Relaxed structures from a DFT study of interstitial Co at the Lomer edge dislocation in Ge (Fd-3m)

They can include metastable forms and reference structures, such as a clean host or a free molecule. Learned potentials proposed many of the starting structures, and made any amorphous part.

The defect in the perfect supercell (CoGe576, net moment 1 μB), relaxed in r2SCAN:
577
Lattice="20.8635 -19.6703 0 20.8635 19.6703 0 0 0 16.0607" pbc="T T T"
Ge 20.864 -17.209 0
Ge 23.181 -16.392 0
Ge 16.227 -13.931 0
Ge 23.18 -13.934 0
Ge 18.545 -13.112 0
Ge 25.497 -13.117 0
Ge 11.591 -10.652 0
Ge 18.545 -10.654 0
Ge 25.495 -10.659 0
Ge 27.821 -9.862 0
Ge 13.909 -9.833 0
Ge 20.863 -9.834 0
Ge 13.909 -7.375 0
Ge 20.861 -7.376 0
Ge 27.796 -7.409 -0.001
Co 32.455 -6.966 -0.002
Ge 9.273 -6.556 0
Ge 16.226 -6.556 0
Ge 23.177 -6.555 0
Ge 30.07 -6.534 0.001
Ge 9.273 -4.098 0
Ge 16.227 -4.098 0
Ge 23.18 -4.097 0
Ge 30.118 -4.08 0.001
Ge 37.088 -4.069 0
Ge 4.636 -3.277 0
Ge 11.591 -3.278 0
Ge 18.545 -3.279 0
Ge 25.498 -3.276 0
Ge 32.454 -3.29 -0.001
Ge 4.636 -0.819 0
Ge 11.591 -0.821 0
Ge 18.546 -0.821 0
Ge 25.499 -0.817 0
Ge 32.454 -0.824 -0.001
Ge 39.411 -0.813 0
Ge 0.002 0.003 0
Ge 6.955 0.001 0
Ge 13.909 -0.001 0
Ge 20.863 0.001 0
Ge 27.814 0.01 0
Ge 34.772 0.004 0
Ge 6.954 2.459 0
Ge 13.91 2.456 0
Ge 20.864 2.459 0
Ge 27.816 2.467 0
Ge 34.771 2.462 0
Ge 9.274 3.278 0
Ge 16.229 3.273 0
Ge 23.181 3.28 0
Ge 30.135 3.283 0
Ge 37.09 3.281 0
Ge 9.273 5.736 0
Ge 16.23 5.729 0
Ge 23.182 5.739 0
Ge 30.136 5.741 0
Ge 11.591 6.564 0
Ge 18.546 6.556 0
Ge 25.499 6.56 0
Ge 32.454 6.56 0
Ge 11.591 9.03 0
Ge 18.547 9.015 0
Ge 25.5 9.018 0
Ge 13.927 9.82 0
Ge 20.865 9.836 0
Ge 27.818 9.837 0
Ge 20.868 12.295 0
Ge 27.819 12.295 0
Ge 16.25 13.149 -0.001
Ge 23.184 13.115 0
Ge 23.182 15.573 0
Ge 18.55 16.399 0
Ge 19.706 -16.388 2.008
Ge 19.705 -13.93 2.008
Ge 26.655 -13.939 2.008
Ge 15.068 -13.111 2.007
Ge 22.023 -13.112 2.008
Ge 15.068 -10.653 2.007
Ge 22.023 -10.653 2.007
Ge 28.972 -10.671 2.014
Ge 10.431 -9.833 2.007
Ge 17.386 -9.834 2.007
Ge 24.34 -9.833 2.008
Ge 10.432 -7.375 2.007
Ge 17.385 -7.376 2.007
Ge 24.336 -7.374 2.008
Ge 12.749 -6.556 2.007
Ge 19.702 -6.556 2.007
Ge 26.656 -6.558 2.007
Ge 5.796 -4.097 2.007
Ge 12.75 -4.098 2.007
Ge 19.704 -4.098 2.007
Ge 26.657 -4.098 2.006
Ge 33.621 -4.08 2.023
Ge 8.113 -3.278 2.007
Ge 15.068 -3.278 2.007
Ge 22.021 -3.277 2.008
Ge 28.968 -3.258 2.009
Ge 35.936 -3.26 2.015
Ge 1.159 -0.819 2.008
Ge 8.113 -0.82 2.007
Ge 15.068 -0.821 2.007
Ge 22.022 -0.819 2.007
Ge 28.973 -0.804 2.01
Ge 35.935 -0.805 2.01
Ge 3.476 -0.001 2.008
Ge 10.432 -0.001 2.007
Ge 17.387 -0.002 2.008
Ge 24.34 0.002 2.008
Ge 31.295 0.004 2.006
Ge 38.254 0.008 2.008
Ge 3.475 2.457 2.008
Ge 10.432 2.457 2.008
Ge 17.388 2.456 2.008
Ge 24.34 2.461 2.008
Ge 31.295 2.462 2.006
Ge 38.252 2.465 2.008
Ge 5.793 3.274 2.008
Ge 12.749 3.277 2.006
Ge 19.704 3.279 2.008
Ge 26.657 3.284 2.008
Ge 33.613 3.283 2.007
Ge 12.75 5.736 2.007
Ge 19.705 5.737 2.008
Ge 26.658 5.741 2.008
Ge 33.613 5.741 2.007
Ge 8.11 6.544 2.01
Ge 15.072 6.543 2.01
Ge 22.023 6.558 2.007
Ge 28.976 6.56 2.008
Ge 15.077 8.998 2.008
Ge 22.023 9.016 2.008
Ge 28.977 9.018 2.008
Ge 10.423 9.819 2.023
Ge 17.388 9.837 2.006
Ge 24.341 9.838 2.007
Ge 17.389 12.297 2.008
Ge 24.343 12.296 2.008
Ge 19.709 13.113 2.008
Ge 26.66 13.115 2.007
Ge 19.705 15.572 2.008
Ge 22.022 16.393 2.007
Ge 31.262 -7.398 2.066
Ge 33.645 -6.534 2.066
Ge 20.863 -17.21 4.015
Ge 23.181 -16.391 4.015
Ge 16.227 -13.93 4.015
Ge 23.181 -13.932 4.015
Ge 18.545 -13.111 4.015
Ge 25.499 -13.112 4.015
Ge 11.591 -10.653 4.015
Ge 18.545 -10.653 4.015
Ge 25.499 -10.653 4.016
Ge 13.909 -9.834 4.015
Ge 20.863 -9.834 4.015
Ge 27.817 -9.833 4.016
Ge 13.908 -7.376 4.015
Ge 20.86 -7.376 4.016
Ge 27.814 -7.372 4.016
Ge 9.273 -6.555 4.015
Ge 16.226 -6.556 4.015
Ge 23.177 -6.556 4.016
Ge 30.123 -6.522 4.033
Ge 9.273 -4.097 4.015
Ge 16.227 -4.099 4.015
Ge 23.18 -4.097 4.015
Ge 30.136 -4.068 4.013
Ge 37.091 -4.098 4.016
Ge 4.636 -3.278 4.015
Ge 11.591 -3.278 4.015
Ge 18.545 -3.279 4.015
Ge 25.498 -3.277 4.015
Ge 32.457 -3.259 4.022
Ge 4.636 -0.82 4.015
Ge 11.591 -0.82 4.015
Ge 18.546 -0.821 4.015
Ge 25.499 -0.818 4.015
Ge 32.454 -0.804 4.019
Ge 39.409 -0.819 4.015
Ge 0 0.001 4.016
Ge 6.954 -0.001 4.015
Ge 13.909 0 4.015
Ge 20.863 0.001 4.015
Ge 27.814 0.009 4.018
Ge 34.773 0.01 4.017
Ge 6.953 2.456 4.016
Ge 13.909 2.458 4.015
Ge 20.864 2.459 4.015
Ge 27.816 2.466 4.017
Ge 34.773 2.466 4.016
Ge 9.272 3.273 4.016
Ge 16.229 3.273 4.017
Ge 23.181 3.28 4.015
Ge 30.135 3.281 4.015
Ge 37.092 3.283 4.016
Ge 9.271 5.729 4.017
Ge 16.23 5.73 4.018
Ge 23.182 5.739 4.015
Ge 30.136 5.74 4.015
Ge 11.591 6.543 4.02
Ge 18.546 6.557 4.015
Ge 25.499 6.56 4.015
Ge 32.454 6.56 4.015
Ge 11.588 8.998 4.023
Ge 18.546 9.017 4.015
Ge 25.5 9.018 4.015
Ge 13.908 9.808 4.013
Ge 20.864 9.837 4.015
Ge 27.818 9.838 4.015
Ge 13.922 12.261 4.033
Ge 20.867 12.295 4.016
Ge 27.819 12.296 4.015
Ge 16.231 13.112 4.016
Ge 23.185 13.115 4.016
Ge 23.182 15.573 4.015
Ge 18.546 16.392 4.016
Ge 19.704 -16.39 6.023
Ge 19.704 -13.932 6.023
Ge 26.659 -13.933 6.023
Ge 15.068 -13.111 6.023
Ge 22.022 -13.113 6.023
Ge 15.068 -10.653 6.023
Ge 22.021 -10.654 6.023
Ge 28.977 -10.655 6.023
Ge 10.431 -9.833 6.022
Ge 17.385 -9.834 6.023
Ge 24.339 -9.834 6.023
Ge 31.294 -9.832 6.023
Ge 10.432 -7.375 6.022
Ge 17.384 -7.375 6.023
Ge 24.336 -7.375 6.024
Ge 31.295 -7.372 6.022
Ge 12.749 -6.556 6.022
Ge 19.701 -6.557 6.023
Ge 26.653 -6.557 6.024
Ge 33.614 -6.559 6.022
Ge 5.796 -4.097 6.023
Ge 12.75 -4.098 6.022
Ge 19.704 -4.098 6.023
Ge 26.657 -4.097 6.023
Ge 33.614 -4.098 6.022
Ge 8.114 -3.278 6.023
Ge 15.068 -3.279 6.022
Ge 22.021 -3.277 6.023
Ge 28.973 -3.27 6.027
Ge 35.932 -3.276 6.023
Ge 1.16 -0.818 6.023
Ge 8.114 -0.82 6.023
Ge 15.069 -0.821 6.022
Ge 22.022 -0.819 6.023
Ge 28.975 -0.812 6.025
Ge 35.931 -0.817 6.023
Ge 3.478 0.001 6.023
Ge 10.432 -0.002 6.023
Ge 17.387 -0.003 6.023
Ge 24.339 0.002 6.022
Ge 31.293 0.009 6.027
Ge 38.25 0.002 6.023
Ge 3.477 2.459 6.023
Ge 10.432 2.456 6.024
Ge 17.388 2.454 6.023
Ge 24.34 2.46 6.022
Ge 31.294 2.466 6.025
Ge 38.25 2.461 6.023
Ge 5.795 3.279 6.023
Ge 12.751 3.273 6.025
Ge 19.704 3.279 6.022
Ge 26.657 3.285 6.023
Ge 33.612 3.284 6.024
Ge 12.752 5.73 6.026
Ge 19.705 5.737 6.022
Ge 26.658 5.742 6.023
Ge 33.613 5.741 6.023
Ge 8.113 6.556 6.023
Ge 15.07 6.551 6.025
Ge 22.023 6.558 6.023
Ge 28.976 6.561 6.022
Ge 15.071 9.01 6.027
Ge 22.023 9.016 6.023
Ge 28.977 9.018 6.022
Ge 17.387 9.837 6.023
Ge 24.341 9.838 6.023
Ge 17.392 12.296 6.024
Ge 24.344 12.296 6.023
Ge 19.709 13.114 6.024
Ge 26.661 13.115 6.023
Ge 19.706 15.573 6.023
Ge 22.023 16.394 6.023
Ge 20.863 -17.21 8.03
Ge 23.181 -16.391 8.03
Ge 16.227 -13.932 8.03
Ge 23.181 -13.932 8.03
Ge 18.544 -13.112 8.03
Ge 25.499 -13.113 8.03
Ge 11.59 -10.651 8.03
Ge 18.544 -10.654 8.03
Ge 25.499 -10.654 8.03
Ge 13.909 -9.833 8.03
Ge 20.862 -9.834 8.03
Ge 27.816 -9.834 8.03
Ge 13.908 -7.375 8.03
Ge 20.859 -7.376 8.03
Ge 27.814 -7.375 8.03
Ge 9.273 -6.556 8.03
Ge 16.225 -6.556 8.03
Ge 23.176 -6.556 8.03
Ge 30.133 -6.558 8.031
Ge 9.273 -4.098 8.03
Ge 16.227 -4.098 8.03
Ge 23.18 -4.097 8.03
Ge 30.136 -4.098 8.03
Ge 37.092 -4.097 8.03
Ge 4.637 -3.277 8.03
Ge 11.591 -3.28 8.03
Ge 18.545 -3.279 8.03
Ge 25.498 -3.276 8.03
Ge 32.454 -3.279 8.03
Ge 4.637 -0.819 8.03
Ge 11.592 -0.822 8.03
Ge 18.546 -0.822 8.03
Ge 25.498 -0.817 8.03
Ge 32.454 -0.818 8.03
Ge 39.409 -0.818 8.03
Ge 0 0.002 8.03
Ge 6.955 0.001 8.03
Ge 13.91 -0.004 8.03
Ge 20.863 0.001 8.03
Ge 27.814 0.008 8.03
Ge 34.772 0.003 8.03
Ge 6.955 2.459 8.03
Ge 13.911 2.452 8.03
Ge 20.864 2.459 8.03
Ge 27.816 2.466 8.03
Ge 34.772 2.461 8.03
Ge 9.273 3.278 8.03
Ge 16.229 3.274 8.03
Ge 23.181 3.28 8.03
Ge 30.133 3.287 8.03
Ge 37.09 3.28 8.03
Ge 9.273 5.737 8.03
Ge 16.23 5.731 8.03
Ge 23.182 5.738 8.03
Ge 30.135 5.744 8.03
Ge 11.591 6.558 8.03
Ge 18.546 6.557 8.03
Ge 25.499 6.561 8.03
Ge 32.453 6.561 8.03
Ge 11.591 9.018 8.031
Ge 18.546 9.016 8.03
Ge 25.5 9.019 8.03
Ge 13.909 9.838 8.03
Ge 20.864 9.836 8.03
Ge 27.818 9.837 8.03
Ge 13.912 12.297 8.031
Ge 20.869 12.295 8.03
Ge 27.82 12.295 8.03
Ge 16.231 13.115 8.03
Ge 23.186 13.115 8.03
Ge 23.183 15.574 8.03
Ge 18.546 16.393 8.03
Ge 19.704 -16.39 10.038
Ge 19.704 -13.932 10.038
Ge 26.659 -13.933 10.038
Ge 15.067 -13.111 10.037
Ge 22.022 -13.113 10.038
Ge 15.068 -10.653 10.038
Ge 22.021 -10.654 10.038
Ge 28.976 -10.655 10.037
Ge 10.431 -9.833 10.038
Ge 17.385 -9.834 10.038
Ge 24.339 -9.834 10.037
Ge 10.432 -7.375 10.038
Ge 17.384 -7.376 10.037
Ge 24.335 -7.375 10.036
Ge 31.294 -7.372 10.039
Ge 12.749 -6.556 10.038
Ge 19.701 -6.557 10.037
Ge 26.652 -6.557 10.036
Ge 33.614 -6.558 10.039
Ge 5.796 -4.097 10.038
Ge 12.75 -4.098 10.038
Ge 19.704 -4.099 10.038
Ge 26.657 -4.097 10.038
Ge 33.614 -4.098 10.039
Ge 8.114 -3.278 10.038
Ge 15.068 -3.279 10.038
Ge 22.021 -3.277 10.037
Ge 28.973 -3.27 10.034
Ge 35.932 -3.276 10.037
Ge 1.16 -0.818 10.037
Ge 8.114 -0.82 10.037
Ge 15.069 -0.821 10.039
Ge 22.022 -0.819 10.038
Ge 28.975 -0.812 10.036
Ge 35.931 -0.817 10.038
Ge 3.478 0.001 10.038
Ge 10.432 -0.002 10.037
Ge 17.387 -0.003 10.038
Ge 24.339 0.002 10.038
Ge 31.293 0.009 10.034
Ge 38.25 0.002 10.038
Ge 3.477 2.459 10.038
Ge 10.432 2.456 10.037
Ge 17.388 2.455 10.037
Ge 24.34 2.461 10.038
Ge 31.294 2.466 10.036
Ge 38.25 2.461 10.038
Ge 5.795 3.279 10.038
Ge 12.751 3.274 10.036
Ge 19.704 3.279 10.038
Ge 26.657 3.285 10.037
Ge 33.612 3.284 10.037
Ge 12.752 5.731 10.034
Ge 19.705 5.737 10.038
Ge 26.658 5.742 10.037
Ge 33.613 5.741 10.037
Ge 8.113 6.556 10.038
Ge 15.07 6.551 10.036
Ge 22.023 6.558 10.038
Ge 28.976 6.561 10.039
Ge 15.072 9.009 10.034
Ge 22.023 9.016 10.037
Ge 28.977 9.018 10.038
Ge 10.43 9.837 10.039
Ge 17.388 9.837 10.037
Ge 24.341 9.838 10.038
Ge 17.393 12.296 10.035
Ge 24.344 12.296 10.038
Ge 19.71 13.115 10.036
Ge 26.661 13.115 10.037
Ge 19.706 15.573 10.037
Ge 22.024 16.394 10.038
Ge 20.863 -17.21 12.045
Ge 23.181 -16.391 12.045
Ge 16.227 -13.93 12.045
Ge 23.181 -13.932 12.045
Ge 18.545 -13.111 12.045
Ge 25.499 -13.112 12.045
Ge 11.591 -10.653 12.045
Ge 18.545 -10.653 12.045
Ge 25.499 -10.653 12.045
Ge 13.909 -9.834 12.045
Ge 20.863 -9.834 12.045
Ge 27.817 -9.833 12.044
Ge 13.908 -7.376 12.046
Ge 20.86 -7.376 12.045
Ge 27.812 -7.373 12.044
Ge 9.273 -6.555 12.046
Ge 16.226 -6.556 12.046
Ge 23.177 -6.556 12.044
Ge 30.12 -6.521 12.027
Ge 9.273 -4.097 12.045
Ge 16.227 -4.098 12.046
Ge 23.18 -4.097 12.045
Ge 30.136 -4.068 12.048
Ge 37.091 -4.098 12.044
Ge 4.636 -3.278 12.045
Ge 11.591 -3.278 12.045
Ge 18.545 -3.279 12.045
Ge 25.498 -3.277 12.045
Ge 32.457 -3.259 12.039
Ge 4.636 -0.82 12.045
Ge 11.591 -0.82 12.045
Ge 18.546 -0.821 12.045
Ge 25.499 -0.818 12.045
Ge 32.454 -0.804 12.041
Ge 39.409 -0.818 12.045
Ge 0 0.001 12.045
Ge 6.954 -0.001 12.045
Ge 13.909 0 12.046
Ge 20.863 0.001 12.045
Ge 27.814 0.009 12.043
Ge 34.773 0.01 12.043
Ge 6.953 2.456 12.045
Ge 13.909 2.458 12.046
Ge 20.864 2.459 12.045
Ge 27.816 2.466 12.044
Ge 34.773 2.466 12.044
Ge 9.272 3.273 12.044
Ge 16.229 3.274 12.044
Ge 23.181 3.28 12.045
Ge 30.135 3.282 12.046
Ge 37.091 3.283 12.045
Ge 9.272 5.729 12.043
Ge 16.23 5.731 12.042
Ge 23.182 5.739 12.045
Ge 30.136 5.74 12.046
Ge 11.591 6.544 12.041
Ge 18.546 6.557 12.045
Ge 25.499 6.561 12.045
Ge 32.454 6.56 12.045
Ge 11.588 8.999 12.039
Ge 18.547 9.017 12.045
Ge 25.5 9.018 12.045
Ge 13.908 9.808 12.047
Ge 20.865 9.836 12.045
Ge 27.818 9.838 12.046
Ge 13.925 12.261 12.026
Ge 20.868 12.295 12.044
Ge 27.819 12.296 12.046
Ge 16.233 13.112 12.043
Ge 23.185 13.115 12.045
Ge 23.182 15.573 12.045
Ge 18.546 16.392 12.045
Ge 28.973 -10.671 14.046
Ge 31.264 -7.395 13.991
Ge 33.646 -6.536 13.991
Ge 33.622 -4.082 14.037
Ge 35.936 -3.26 14.047
Ge 10.423 9.821 14.038
Ge 19.706 -16.388 14.053
Ge 19.705 -13.93 14.053
Ge 26.655 -13.939 14.052
Ge 15.068 -13.111 14.053
Ge 22.023 -13.112 14.053
Ge 15.068 -10.653 14.053
Ge 22.023 -10.654 14.053
Ge 10.431 -9.833 14.053
Ge 17.386 -9.834 14.053
Ge 24.34 -9.833 14.053
Ge 10.432 -7.375 14.053
Ge 17.385 -7.376 14.053
Ge 24.335 -7.374 14.052
Ge 12.749 -6.556 14.053
Ge 19.702 -6.556 14.053
Ge 26.654 -6.558 14.052
Ge 5.796 -4.097 14.053
Ge 12.75 -4.098 14.053
Ge 19.704 -4.098 14.053
Ge 26.657 -4.098 14.054
Ge 8.113 -3.278 14.053
Ge 15.068 -3.278 14.053
Ge 22.021 -3.277 14.053
Ge 28.968 -3.259 14.053
Ge 1.159 -0.819 14.053
Ge 8.114 -0.82 14.053
Ge 15.068 -0.82 14.053
Ge 22.022 -0.819 14.053
Ge 28.973 -0.804 14.051
Ge 35.935 -0.805 14.05
Ge 3.476 -0.001 14.053
Ge 10.432 -0.001 14.053
Ge 17.387 -0.002 14.053
Ge 24.34 0.002 14.053
Ge 31.295 0.004 14.054
Ge 38.254 0.008 14.052
Ge 3.475 2.457 14.053
Ge 10.432 2.457 14.053
Ge 17.387 2.456 14.052
Ge 24.34 2.461 14.053
Ge 31.295 2.463 14.054
Ge 38.252 2.465 14.052
Ge 5.793 3.274 14.053
Ge 12.749 3.277 14.054
Ge 19.704 3.279 14.053
Ge 26.657 3.284 14.052
Ge 33.613 3.283 14.053
Ge 12.75 5.736 14.054
Ge 19.705 5.737 14.053
Ge 26.658 5.741 14.053
Ge 33.613 5.741 14.053
Ge 8.11 6.544 14.05
Ge 15.072 6.544 14.051
Ge 22.023 6.558 14.053
Ge 28.976 6.56 14.053
Ge 15.076 8.998 14.053
Ge 22.023 9.016 14.053
Ge 28.977 9.018 14.053
Ge 17.388 9.837 14.054
Ge 24.341 9.838 14.053
Ge 17.39 12.297 14.052
Ge 24.342 12.296 14.053
Ge 19.71 13.113 14.052
Ge 26.66 13.115 14.053
Ge 19.705 15.572 14.052
Ge 22.023 16.393 14.053
Ge 13.976 12.274 16.058
